Relaxed crystal structures

InTiN2 (R-3m), relaxed in PBEsol:
{"group": "R-3m", "cell": {"a": 3.095, "c": 16.019}, "sites": [["In", "3a", 0, 0, 0], ["Ti", "3b", 0, 0, 0.5], ["N", "6c", 0, 0, 0.2421]]}
